Relaxed surfaces of Hg2Pd2O7 (Fd-3m)

Miller indices refer to the conventional cell with roughly a = 10.2 Å. A slab's termination, or an adsorbate's site, needn't be the most stable one. Unless it was free, the lattice is the bulk crystal's, which may come from another functional.

A (110) slab with OH added as an adsorbate (1 H, 12 Hg, 43 O and 12 Pd atoms), relaxed in RPBE with the first 38 atoms held:
68
Lattice="7.3374 0 0 0 10.3767 0 0 0 25.2861" pbc="T T F"
O 7.083 4.086 6.044
O 3.974 4.083 6.113
O 1.846 0.557 6.261
O 0.613 6.754 6.334
Pd 5.541 3.149 6.351
O 1.865 7.183 6.592
Hg 1.848 2.576 6.726
Hg 3.709 10.047 6.913
Hg 7.323 10.004 6.926
O 5.499 9.096 7.207
O 5.527 1.797 7.598
O 1.852 4.454 7.642
O 1.859 8.317 7.553
Pd 0.004 5.285 7.688
O 5.499 6.094 7.666
Pd 3.746 5.22 7.773
O 3.918 3.744 9.11
O 7.029 3.805 9.116
O 0.29 6.51 9.211
O 3.436 6.514 9.228
Pd 5.517 2.521 9.545
Hg 5.518 7.895 9.461
Pd 1.843 7.75 9.563
Hg 1.785 2.478 9.691
O 0.346 9.053 9.837
O 3.337 9.055 9.832
O 3.976 1.265 9.857
O 7.028 1.252 9.862
Hg 7.318 5.195 11.337
O 1.836 0.767 11.369
O 5.504 3.324 11.369
O 1.836 4.154 11.369
Hg 3.69 5.195 11.401
O 5.504 6.259 11.369
O 1.836 6.996 11.369
O 5.504 9.484 11.369
Pd 0.002 10.329 11.377
Pd 3.669 10.329 11.361
O 3.991 1.272 12.851
O 7.022 1.285 12.864
O 0.339 9.032 12.874
O 3.326 9.024 12.863
Hg 1.869 2.494 13.219
Pd 5.484 2.547 13.218
Pd 1.83 7.734 13.177
Hg 5.49 7.818 13.256
O 0.258 6.496 13.499
O 3.358 6.493 13.52
O 3.981 3.824 13.567
O 7.048 3.773 13.635
O 1.806 4.41 15.018
Pd 3.639 5.229 15.009
Pd 7.256 5.228 14.969
O 5.479 6.058 15.025
Hg 0.019 10.295 15.13
Hg 3.734 10.264 15.144
O 1.911 0.961 15.244
O 5.51 1.822 15.166
O 1.836 8.282 15.193
O 5.531 9.205 15.155
O 1.78 7.164 16.13
O 3.009 6.659 16.404
O 3.972 3.971 16.563
Hg 1.741 2.849 16.693
Pd 5.59 2.985 16.7
O 6.974 4.314 16.688
O 7.179 1.726 17.408
H 7.126 1.686 18.38

A (110) slab with O2H added as an adsorbate (1 H, 12 Hg, 44 O and 12 Pd atoms), relaxed in RPBE with the first 38 atoms held:
69
Lattice="7.3374 0 0 0 10.3767 0 0 0 25.2861" pbc="T T F"
O 7.083 4.086 6.044
O 3.974 4.083 6.113
O 1.846 0.557 6.261
O 0.613 6.754 6.334
Pd 5.541 3.149 6.351
O 1.865 7.183 6.592
Hg 1.848 2.576 6.726
Hg 3.709 10.047 6.913
Hg 7.323 10.004 6.926
O 5.499 9.096 7.207
O 5.527 1.797 7.598
O 1.852 4.454 7.642
O 1.859 8.317 7.553
Pd 0.004 5.285 7.688
O 5.499 6.094 7.666
Pd 3.746 5.22 7.773
O 3.918 3.744 9.11
O 7.029 3.805 9.116
O 0.29 6.51 9.211
O 3.436 6.514 9.228
Pd 5.517 2.521 9.545
Hg 5.518 7.895 9.461
Pd 1.843 7.75 9.563
Hg 1.785 2.478 9.691
O 0.346 9.053 9.837
O 3.337 9.055 9.832
O 3.976 1.265 9.857
O 7.028 1.252 9.862
Hg 7.318 5.195 11.337
O 1.836 0.767 11.369
O 5.504 3.324 11.369
O 1.836 4.154 11.369
Hg 3.69 5.195 11.401
O 5.504 6.259 11.369
O 1.836 6.996 11.369
O 5.504 9.484 11.369
Pd 0.002 10.329 11.377
Pd 3.669 10.329 11.361
O 7.015 1.219 12.934
O 3.991 1.257 12.885
O 0.315 9.043 12.92
O 3.317 9.081 12.992
Hg 1.883 2.566 13.08
Pd 5.497 2.541 13.234
Pd 1.805 7.703 13.224
Hg 5.472 7.77 13.182
O 0.243 6.481 13.496
O 3.358 6.494 13.531
O 7.086 3.764 13.636
O 3.994 3.824 13.652
Hg 3.154 10.328 14.841
Hg 7.005 10.13 14.853
Pd 7.267 5.229 14.996
O 1.825 4.481 15.143
Pd 3.68 5.325 15.088
O 5.52 6.144 15.071
O 5.491 1.776 15.156
O 1.69 8.289 15.18
Hg 1.926 2.659 16.175
O 1.82 7.204 16.213
O 3.088 6.844 16.398
Pd 5.47 3.115 16.466
O 2.253 0.707 16.613
O 7.027 4.099 16.624
O 3.995 4.188 16.738
O 6.374 9.605 16.932
H 1.156 0.188 17.771
O 6.526 0.192 17.857
O 0.499 0.103 18.539

A (110) slab with O2H added as an adsorbate (1 H, 12 Hg, 44 O and 12 Pd atoms), relaxed in RPBE with the first 38 atoms held:
69
Lattice="7.3374 0 0 0 10.3767 0 0 0 25.2861" pbc="T T F"
O 7.083 4.086 6.044
O 3.974 4.083 6.113
O 1.846 0.557 6.261
O 0.613 6.754 6.334
Pd 5.541 3.149 6.351
O 1.865 7.183 6.592
Hg 1.848 2.576 6.726
Hg 3.709 10.047 6.913
Hg 7.323 10.004 6.926
O 5.499 9.096 7.207
O 5.527 1.797 7.598
O 1.852 4.454 7.642
O 1.859 8.317 7.553
Pd 0.004 5.285 7.688
O 5.499 6.094 7.666
Pd 3.746 5.22 7.773
O 3.918 3.744 9.11
O 7.029 3.805 9.116
O 0.29 6.51 9.211
O 3.436 6.514 9.228
Pd 5.517 2.521 9.545
Hg 5.518 7.895 9.461
Pd 1.843 7.75 9.563
Hg 1.785 2.478 9.691
O 0.346 9.053 9.837
O 3.337 9.055 9.832
O 3.976 1.265 9.857
O 7.028 1.252 9.862
Hg 7.318 5.195 11.337
O 1.836 0.767 11.369
O 5.504 3.324 11.369
O 1.836 4.154 11.369
Hg 3.69 5.195 11.401
O 5.504 6.259 11.369
O 1.836 6.996 11.369
O 5.504 9.484 11.369
Pd 0.002 10.329 11.377
Pd 3.669 10.329 11.361
O 3.988 1.258 12.884
O 7.044 1.27 12.881
O 0.339 9.029 12.881
O 3.302 9.029 12.871
Hg 1.897 2.497 13.214
Pd 5.501 2.534 13.23
Pd 1.827 7.721 13.174
Hg 5.461 7.798 13.227
O 0.258 6.476 13.477
O 3.359 6.473 13.513
O 4 3.803 13.575
O 7.065 3.761 13.6
Pd 7.274 5.196 14.942
O 1.826 4.383 14.974
Pd 3.656 5.205 15.001
O 5.496 6.024 15.025
Hg 7.315 10.268 15.014
O 5.453 9.16 15.053
O 5.603 1.812 15.194
O 1.782 8.228 15.194
Hg 3.665 10.185 15.313
O 1.859 0.779 15.769
O 1.747 7.103 16.116
O 2.985 6.621 16.395
O 3.993 3.948 16.576
O 7.031 4.27 16.64
Hg 1.862 2.939 16.782
Pd 5.642 2.942 16.762
H 0.779 0.383 17.383
O 7.244 2.01 17.791
O 7.308 0.581 17.929

A (110) slab with O2H added as an adsorbate (1 H, 12 Hg, 44 O and 12 Pd atoms, net moment 0.7 μB), relaxed in RPBE with the first 38 atoms held:
69
Lattice="7.3374 0 0 0 10.3767 0 0 0 25.2861" pbc="T T F"
O 7.083 4.086 6.044
O 3.974 4.083 6.113
O 1.846 0.557 6.261
O 0.613 6.754 6.334
Pd 5.541 3.149 6.351
O 1.865 7.183 6.592
Hg 1.848 2.576 6.726
Hg 3.709 10.047 6.913
Hg 7.323 10.004 6.926
O 5.499 9.096 7.207
O 5.527 1.797 7.598
O 1.852 4.454 7.642
O 1.859 8.317 7.553
Pd 0.004 5.285 7.688
O 5.499 6.094 7.666
Pd 3.746 5.22 7.773
O 3.918 3.744 9.11
O 7.029 3.805 9.116
O 0.29 6.51 9.211
O 3.436 6.514 9.228
Pd 5.517 2.521 9.545
Hg 5.518 7.895 9.461
Pd 1.843 7.75 9.563
Hg 1.785 2.478 9.691
O 0.346 9.053 9.837
O 3.337 9.055 9.832
O 3.976 1.265 9.857
O 7.028 1.252 9.862
Hg 7.318 5.195 11.337
O 1.836 0.767 11.369
O 5.504 3.324 11.369
O 1.836 4.154 11.369
Hg 3.69 5.195 11.401
O 5.504 6.259 11.369
O 1.836 6.996 11.369
O 5.504 9.484 11.369
Pd 0.002 10.329 11.377
Pd 3.669 10.329 11.361
O 7.074 1.256 12.831
O 3.975 1.301 12.863
O 3.346 9.033 12.878
O 0.31 9.065 12.874
Hg 1.902 2.464 13.116
Pd 5.579 2.454 13.218
Pd 1.794 7.788 13.187
Hg 5.436 7.868 13.245
O 0.186 6.576 13.539
O 7.139 3.753 13.571
O 3.284 6.488 13.582
O 4.2 3.605 14.353
Pd 7.122 5.21 14.937
O 5.71 1.603 15.075
O 5.434 6.194 15.097
O 1.712 4.511 15.206
Pd 3.557 5.436 15.248
O 1.736 8.476 15.169
O 1.653 7.393 16.1
Pd 5.059 3.037 16.164
Hg 1.637 2.71 16.294
O 6.719 4.011 16.427
O 2.898 6.951 16.46
O 5.341 9.176 16.654
Hg 3.558 10.137 16.713
Hg 7.098 10.192 16.73
O 3.847 4.333 16.919
O 1.67 0.731 17.028
O 5.392 2.102 17.947
O 5.697 2.968 19.02
H 4.862 3.473 19.136

A (110) slab with O2H added as an adsorbate (1 H, 12 Hg, 44 O and 12 Pd atoms, net moment 0.2 μB), relaxed in RPBE with the first 38 atoms held:
69
Lattice="7.3374 0 0 0 10.3767 0 0 0 25.2861" pbc="T T F"
O 7.083 4.086 6.044
O 3.974 4.083 6.113
O 1.846 0.557 6.261
O 0.613 6.754 6.334
Pd 5.541 3.149 6.351
O 1.865 7.183 6.592
Hg 1.848 2.576 6.726
Hg 3.709 10.047 6.913
Hg 7.323 10.004 6.926
O 5.499 9.096 7.207
O 5.527 1.797 7.598
O 1.852 4.454 7.642
O 1.859 8.317 7.553
Pd 0.004 5.285 7.688
O 5.499 6.094 7.666
Pd 3.746 5.22 7.773
O 3.918 3.744 9.11
O 7.029 3.805 9.116
O 0.29 6.51 9.211
O 3.436 6.514 9.228
Pd 5.517 2.521 9.545
Hg 5.518 7.895 9.461
Pd 1.843 7.75 9.563
Hg 1.785 2.478 9.691
O 0.346 9.053 9.837
O 3.337 9.055 9.832
O 3.976 1.265 9.857
O 7.028 1.252 9.862
Hg 7.318 5.195 11.337
O 1.836 0.767 11.369
O 5.504 3.324 11.369
O 1.836 4.154 11.369
Hg 3.69 5.195 11.401
O 5.504 6.259 11.369
O 1.836 6.996 11.369
O 5.504 9.484 11.369
Pd 0.002 10.329 11.377
Pd 3.669 10.329 11.361
O 3.993 1.244 12.919
O 7.028 1.267 12.898
O 0.33 9.061 12.935
O 3.338 9.05 12.932
Hg 1.892 2.55 13.047
Pd 5.493 2.55 13.237
Pd 1.832 7.718 13.204
Hg 5.495 7.792 13.193
O 0.244 6.508 13.516
O 3.369 6.483 13.522
O 3.974 3.825 13.654
O 7.083 3.771 13.651
Hg 0.241 0.007 14.888
Pd 7.257 5.249 14.998
Hg 3.595 10.306 14.975
O 1.814 4.508 15.146
Pd 3.666 5.306 15.074
O 5.5 6.118 15.07
O 5.493 1.802 15.163
O 1.858 8.319 15.175
O 5.627 9.19 15.538
Hg 1.832 2.647 16.084
O 1.8 7.26 16.162
O 1.857 0.634 16.346
O 3.056 6.772 16.441
Pd 5.473 3.155 16.454
O 3.946 4.132 16.722
O 7.013 4.143 16.658
O 5.706 8.827 16.928
H 3.967 8.096 17.197
O 4.403 8.942 17.507

A (110) slab (12 Hg, 42 O and 12 Pd atoms, net moment 1 μB), relaxed in RPBE with the first 38 atoms held:
66
Lattice="7.3374 0 0 0 10.3767 0 0 0 25.2861" pbc="T T F"
O 7.083 4.086 6.044
O 3.974 4.083 6.113
O 1.846 0.557 6.261
O 0.613 6.754 6.334
Pd 5.541 3.149 6.351
O 1.865 7.183 6.592
Hg 1.848 2.576 6.726
Hg 3.709 10.047 6.913
Hg 7.323 10.004 6.926
O 5.499 9.096 7.207
O 5.527 1.797 7.598
O 1.852 4.454 7.642
O 1.859 8.317 7.553
Pd 0.004 5.285 7.688
O 5.499 6.094 7.666
Pd 3.746 5.22 7.773
O 3.918 3.744 9.11
O 7.029 3.805 9.116
O 0.29 6.51 9.211
O 3.436 6.514 9.228
Pd 5.517 2.521 9.545
Hg 5.518 7.895 9.461
Pd 1.843 7.75 9.563
Hg 1.785 2.478 9.691
O 0.346 9.053 9.837
O 3.337 9.055 9.832
O 3.976 1.265 9.857
O 7.028 1.252 9.862
Hg 7.318 5.195 11.337
O 1.836 0.767 11.369
O 5.504 3.324 11.369
O 1.836 4.154 11.369
Hg 3.69 5.195 11.401
O 5.504 6.259 11.369
O 1.836 6.996 11.369
O 5.504 9.484 11.369
Pd 0.002 10.329 11.377
Pd 3.669 10.329 11.361
O 3.981 1.252 12.876
O 7.033 1.265 12.881
O 0.334 9.055 12.906
O 3.325 9.054 12.901
Hg 1.886 2.478 13.046
Pd 5.491 2.521 13.194
Pd 1.828 7.75 13.176
Hg 5.49 7.893 13.275
O 0.235 6.513 13.51
O 3.38 6.51 13.527
O 7.091 3.744 13.63
O 3.978 3.804 13.624
Pd 7.262 5.221 14.966
O 5.481 1.798 15.141
O 1.818 4.457 15.1
Pd 3.666 5.287 15.052
O 5.509 6.095 15.071
O 1.812 8.317 15.185
O 5.511 9.095 15.52
Hg 3.686 10.005 15.797
Hg 7.3 10.05 15.811
Hg 1.823 2.577 16.006
O 1.807 7.185 16.147
Pd 5.466 3.15 16.388
O 3.059 6.757 16.404
O 1.826 0.559 16.464
O 7.033 4.084 16.626
O 3.925 4.088 16.696
